Relaxed crystal structures

NaYbScS3 (C2/m), relaxed in HSE06:
{"group": "C2/m", "cell": {"a": 6.678, "b": 11.779, "c": 6.746, "beta": 108.99}, "sites": [["Sc", "4g", 0, 0.1668, 0], ["Na", "2b", 0, 0.5, 0], ["Na", "2c", 0, 0, 0.5], ["Yb", "4h", 0, 0.3396, 0.5], ["S", "4i", 0.2236, 0, 0.2298], ["S", "8j", 0.25, 0.3193, 0.2296]]}

Cs7Sc4VS12 (P3m1), relaxed in HSE06:
{"group": "P3m1", "cell": {"a": 7.821, "c": 13.319}, "sites": [["Sc", "1a", 0, 0, 0], ["Sc", "3d", 0.4995, 0.5005, -0.0032], ["S", "1b", "1/3", "2/3", 0.1031], ["S", "3d", 0.8301, 0.1699, 0.1039], ["S", "1c", "2/3", "1/3", 0.8941], ["S", "3d", 0.1642, 0.8358, 0.9009], ["Cs", "1c", "2/3", "1/3", 0.3021], ["Cs", "3d", 0.1649, 0.8351, 0.2847], ["S", "3d", 0.4845, 0.5155, 0.4854], ["V", "1b", "1/3", "2/3", 0.5378], ["S", "1b", "1/3", "2/3", 0.6927], ["Cs", "3d", 0.8324, 0.1676, 0.7021]]}

Cs6MgSc4TiS12 (P2/m), relaxed in HSE06:
{"group": "P2/m", "cell": {"a": 6.657, "b": 11.599, "c": 8.22, "beta": 105.73}, "sites": [["Ti", "1b", 0, 0.5, 0], ["Mg", "1d", 0.5, 0, 0], ["Sc", "2i", 0, 0.1627, 0], ["Sc", "2j", 0.5, 0.33, 0], ["Cs", "1c", 0, 0, 0.5], ["Cs", "1h", 0.5, 0.5, 0.5], ["Cs", "2k", 0, 0.3337, 0.5], ["Cs", "2l", 0.5, 0.1674, 0.5], ["S", "2n", 0.7403, 0.5, 0.1668], ["S", "4o", 0.2159, 0.344, 0.1691], ["S", "2m", 0.2205, 0, 0.1762], ["S", "4o", 0.727, 0.1724, 0.1748]]}

K3TlSc2S6 (C2/m), relaxed in HSE06:
{"group": "C2/m", "cell": {"a": 6.724, "b": 11.659, "c": 7.63, "beta": 107.06}, "sites": [["Sc", "4g", 0, 0.1672, 0], ["Tl", "2b", 0, 0.5, 0], ["K", "2c", 0, 0, 0.5], ["K", "4h", 0, 0.3365, 0.5], ["S", "4i", 0.2205, 0, 0.1943], ["S", "8j", 0.2378, 0.3275, 0.1957]]}

Cs3TlSc2Te6 (C2/c), relaxed in HSE06:
{"group": "C2/c", "cell": {"a": 9.093, "b": 39.448, "c": 7.149, "beta": 117.19}, "sites": [["Tl", "4e", 0, 0.9976, 0.25], ["Sc", "4e", 0, 0.3312, 0.25], ["Sc", "4e", 0, 0.6628, 0.25], ["Cs", "4e", 0, 0.1203, 0.25], ["Cs", "4e", 0, 0.456, 0.25], ["Cs", "4e", 0, 0.7871, 0.25], ["Te", "8f", 0.2008, 0.0388, 0.1283], ["Te", "8f", 0.1954, 0.3706, 0.1272], ["Te", "8f", 0.1948, 0.7022, 0.1269]]}

K3TlSc2S6 (C2/m), relaxed in HSE06:
{"group": "C2/m", "cell": {"a": 20.349, "b": 3.862, "c": 7.644, "beta": 107.66}, "sites": [["Tl", "2a", 0, 0, 0], ["Sc", "4i", 0.6685, 0, -0.0092], ["K", "2d", 0, 0.5, 0.5], ["K", "4i", 0.1693, 0, 0.5012], ["S", "4i", 0.9053, 0, 0.2016], ["S", "4i", 0.5811, 0, 0.1927], ["S", "4i", 0.242, 0, 0.1892]]}

K3TlSc2S6 (P-3m1), relaxed in HSE06:
{"group": "P-3m1", "cell": {"a": 3.88, "c": 21.867}, "sites": [["Tl", "1a", 0, 0, 0], ["S", "2d", "1/3", "2/3", 0.0686], ["K", "2d", "1/3", "2/3", 0.8296], ["S", "2c", 0, 0, 0.2723], ["Sc", "2d", "1/3", "2/3", 0.3353], ["S", "2d", "1/3", "2/3", 0.6019], ["K", "1b", 0, 0, 0.5]]}

K6PbMgSc4S12 (P2/m), relaxed in HSE06:
{"group": "P2/m", "cell": {"a": 6.665, "b": 11.606, "c": 7.616, "beta": 106.9}, "sites": [["Pb", "1b", 0, 0.5, 0], ["Mg", "1d", 0.5, 0, 0], ["Sc", "2i", 0, 0.1582, 0], ["Sc", "2j", 0.5, 0.3216, 0], ["K", "1c", 0, 0, 0.5], ["K", "1h", 0.5, 0.5, 0.5], ["K", "2k", 0, 0.3311, 0.5], ["K", "2l", 0.5, 0.1612, 0.5], ["S", "2n", 0.7265, 0.5, 0.1905], ["S", "4o", 0.2359, 0.3304, 0.1953], ["S", "2m", 0.2263, 0, 0.1936], ["S", "4o", 0.734, 0.169, 0.1931]]}

K6PbMgSc4S12 (P-1), relaxed in HSE06:
{"group": "P-1", "cell": {"a": 7.681, "b": 10.232, "c": 7.625, "alpha": 106.95, "beta": 89.99, "gamma": 79.23}, "sites": [["Pb", "1a", 0, 0, 0], ["Mg", "1d", 0.5, 0, 0], ["Sc", "2i", 0.1704, 0.3362, -0.0057], ["Sc", "2i", 0.6618, 0.3344, -0.0045], ["K", "2i", 0.2544, -0.0001, 0.5002], ["K", "2i", 0.9164, 0.3363, 0.4971], ["K", "2i", 0.4152, 0.3349, 0.5042], ["S", "2i", 0.0464, 0.8155, 0.1988], ["S", "2i", 0.5459, 0.8153, 0.1944], ["S", "2i", 0.2114, 0.1571, 0.1912], ["S", "2i", 0.7089, 0.1581, 0.1925], ["S", "2i", 0.8788, 0.4856, 0.1891], ["S", "2i", 0.3787, 0.4853, 0.1929]]}

K6CaPbSc4S12 (P-1), relaxed in HSE06:
{"group": "P-1", "cell": {"a": 7.784, "b": 10.337, "c": 7.642, "alpha": 107.03, "beta": 89.99, "gamma": 79.22}, "sites": [["Pb", "1a", 0, 0, 0], ["Ca", "1d", 0.5, 0, 0], ["Sc", "2i", 0.1689, 0.3379, -0.0055], ["Sc", "2i", 0.6628, 0.3365, -0.0042], ["K", "2i", 0.2525, -0.0002, 0.5005], ["K", "2i", 0.9149, 0.3415, 0.5042], ["K", "2i", 0.4144, 0.3381, 0.5025], ["S", "2i", 0.0462, 0.8161, 0.197], ["S", "2i", 0.5474, 0.8066, 0.199], ["S", "2i", 0.1967, 0.1653, 0.1979], ["S", "2i", 0.7186, 0.1672, 0.199], ["S", "2i", 0.879, 0.4866, 0.1869], ["S", "2i", 0.379, 0.4839, 0.1908]]}

K6PbMgSc4S12 (P2/m), relaxed in HSE06:
{"group": "P2/m", "cell": {"a": 6.643, "b": 3.865, "c": 21.847, "beta": 90.2}, "sites": [["Pb", "1a", 0, 0, 0], ["Mg", "1e", 0.5, 0.5, 0], ["S", "2m", 0.3267, 0, 0.0641], ["S", "2n", 0.8235, 0.5, 0.0681], ["K", "2m", 0.6578, 0, 0.1697], ["K", "2n", 0.1637, 0.5, 0.1676], ["S", "2m", -0.0039, 0, 0.2708], ["S", "2n", 0.4958, 0.5, 0.271], ["Sc", "2m", 0.3299, 0, 0.3344], ["Sc", "2n", 0.8306, 0.5, 0.3343], ["S", "2m", 0.6646, 0, 0.3978], ["S", "2n", 0.1645, 0.5, 0.3978], ["K", "1c", 0, 0, 0.5], ["K", "1h", 0.5, 0.5, 0.5]]}

Rb6PbMgSc4S12 (P-1), relaxed in HSE06:
{"group": "P-1", "cell": {"a": 7.735, "b": 10.316, "c": 7.92, "alpha": 106.44, "beta": 89.99, "gamma": 79.26}, "sites": [["Pb", "1a", 0, 0, 0], ["Mg", "1d", 0.5, 0, 0], ["Sc", "2i", 0.1704, 0.3367, -0.0057], ["Sc", "2i", 0.6616, 0.3347, -0.0045], ["Rb", "2i", 0.2539, -0.0001, 0.5002], ["Rb", "2i", 0.9163, 0.3363, 0.4975], ["Rb", "2i", 0.4152, 0.3348, 0.5033], ["S", "2i", 0.047, 0.813, 0.1893], ["S", "2i", 0.5466, 0.8125, 0.1854], ["S", "2i", 0.2116, 0.1551, 0.1818], ["S", "2i", 0.7095, 0.1561, 0.1832], ["S", "2i", 0.8791, 0.4837, 0.1802], ["S", "2i", 0.3792, 0.4834, 0.1837]]}

K8MgSc6GeS16 (P2/m), relaxed in HSE06:
{"group": "P2/m", "cell": {"a": 13.186, "b": 7.606, "c": 7.592, "beta": 107.01}, "sites": [["Ge", "1a", 0, 0, 0], ["Mg", "1b", 0, 0.5, 0], ["Sc", "4o", 0.2487, 0.2521, -0.0028], ["Sc", "1d", 0.5, 0, 0], ["Sc", "1e", 0.5, 0.5, 0], ["K", "2k", 0, 0.2525, 0.5], ["K", "2m", 0.2491, 0, 0.5001], ["K", "2n", 0.245, 0.5, 0.4949], ["K", "2l", 0.5, 0.249, 0.5], ["S", "2m", 0.8733, 0, 0.1871], ["S", "2n", 0.8632, 0.5, 0.1946], ["S", "4o", 0.1095, 0.2323, 0.1829], ["S", "2m", 0.3655, 0, 0.1903], ["S", "2n", 0.3634, 0.5, 0.1942], ["S", "4o", 0.616, 0.2506, 0.1939]]}

K8CaSc6GeS16 (P2/m), relaxed in r2SCANh:
{"group": "P2/m", "cell": {"a": 13.26, "b": 7.694, "c": 7.603, "beta": 107.01}, "sites": [["Ge", "1a", 0, 0, 0], ["Sc", "1b", 0, 0.5, 0], ["Sc", "4o", 0.2521, 0.2516, 0.003], ["Sc", "1d", 0.5, 0, 0], ["Ca", "1e", 0.5, 0.5, 0], ["K", "2k", 0, 0.2507, 0.5], ["K", "2m", 0.2455, 0, 0.496], ["K", "2n", 0.2455, 0.5, 0.5077], ["K", "2l", 0.5, 0.2501, 0.5], ["S", "2m", 0.8771, 0, 0.1782], ["S", "2n", 0.8675, 0.5, 0.1906], ["S", "4o", 0.1086, 0.2372, 0.1853], ["S", "2m", 0.365, 0, 0.1946], ["S", "2n", 0.3525, 0.5, 0.2043], ["S", "4o", 0.6251, 0.236, 0.1988]]}

K10MgSc8GeS20 (P2/m), relaxed in r2SCANh:
{"group": "P2/m", "cell": {"a": 6.591, "b": 19.083, "c": 7.583, "beta": 106.81}, "sites": [["Ge", "1a", 0, 0, 0], ["Mg", "1e", 0.5, 0.5, 0], ["Sc", "2i", 0, 0.2034, 0], ["Sc", "2i", 0, 0.4031, 0], ["Sc", "2j", 0.5, 0.1024, 0], ["Sc", "2j", 0.5, 0.304, 0], ["K", "2k", 0, 0.1009, 0.5], ["K", "2k", 0, 0.301, 0.5], ["K", "1f", 0, 0.5, 0.5], ["K", "1g", 0.5, 0, 0.5], ["K", "2l", 0.5, 0.199, 0.5], ["K", "2l", 0.5, 0.4013, 0.5], ["S", "2m", 0.7477, 0, 0.1841], ["S", "4o", 0.2201, 0.0928, 0.1845], ["S", "4o", 0.7297, 0.1976, 0.1938], ["S", "4o", 0.2321, 0.2968, 0.195], ["S", "4o", 0.7338, 0.3973, 0.1939], ["S", "2n", 0.2271, 0.5, 0.1942]]}

K10MgSc8GeS20 (P2/m), relaxed in HSE06:
{"group": "P2/m", "cell": {"a": 6.593, "b": 19.089, "c": 7.596, "beta": 106.76}, "sites": [["Ge", "1a", 0, 0, 0], ["Mg", "1e", 0.5, 0.5, 0], ["Sc", "2i", 0, 0.2034, 0], ["Sc", "2i", 0, 0.403, 0], ["Sc", "2j", 0.5, 0.1023, 0], ["Sc", "2j", 0.5, 0.304, 0], ["K", "2k", 0, 0.101, 0.5], ["K", "2k", 0, 0.3012, 0.5], ["K", "1f", 0, 0.5, 0.5], ["K", "1g", 0.5, 0, 0.5], ["K", "2l", 0.5, 0.1996, 0.5], ["K", "2l", 0.5, 0.4015, 0.5], ["S", "2m", 0.7478, 0, 0.183], ["S", "4o", 0.2195, 0.0926, 0.1835], ["S", "4o", 0.7293, 0.1975, 0.193], ["S", "4o", 0.2317, 0.2967, 0.1941], ["S", "4o", 0.7337, 0.3971, 0.1932], ["S", "2n", 0.2266, 0.5, 0.1935]]}

K10MgSc8GeS20 (P2), relaxed in HSE06:
{"group": "P2", "cell": {"a": 6.592, "b": 19.076, "c": 7.596, "beta": 106.89}, "sites": [["Ge", "1a", 0, 0.0039, 0], ["Mg", "1a", 0, 0.2022, 0], ["Sc", "1a", 0, 0.3969, 0], ["Sc", "1a", 0, 0.5985, 0], ["Sc", "1a", 0, 0.799, 0], ["Sc", "1c", 0.5, 0.1039, 0], ["Sc", "1c", 0.5, 0.2987, 0], ["Sc", "1c", 0.5, 0.4987, 0], ["Sc", "1c", 0.5, 0.6994, 0], ["Sc", "1c", 0.5, 0.8997, 0], ["K", "1b", 0, 0.1022, 0.5], ["K", "1b", 0, 0.2994, 0.5], ["K", "1b", 0, 0.4991, 0.5], ["K", "1b", 0, 0.6995, 0.5], ["K", "1b", 0, 0.9003, 0.5], ["K", "1d", 0.5, 0.0003, 0.5], ["K", "1d", 0.5, 0.2001, 0.5], ["K", "1d", 0.5, 0.3994, 0.5], ["K", "1d", 0.5, 0.5999, 0.5], ["K", "1d", 0.5, 0.8024, 0.5], ["S", "2e", 0.7483, -0.0006, 0.1831], ["S", "2e", 0.7231, 0.1984, 0.196], ["S", "2e", 0.7312, 0.4004, 0.1922], ["S", "2e", 0.7312, 0.6011, 0.192], ["S", "2e", 0.7294, 0.8011, 0.1932], ["S", "2e", 0.2208, 0.0914, 0.1842], ["S", "2e", 0.2332, 0.3001, 0.1938], ["S", "2e", 0.2308, 0.5011, 0.192], ["S", "2e", 0.2315, 0.7024, 0.1934], ["S", "2e", 0.2207, 0.9059, 0.1835]]}
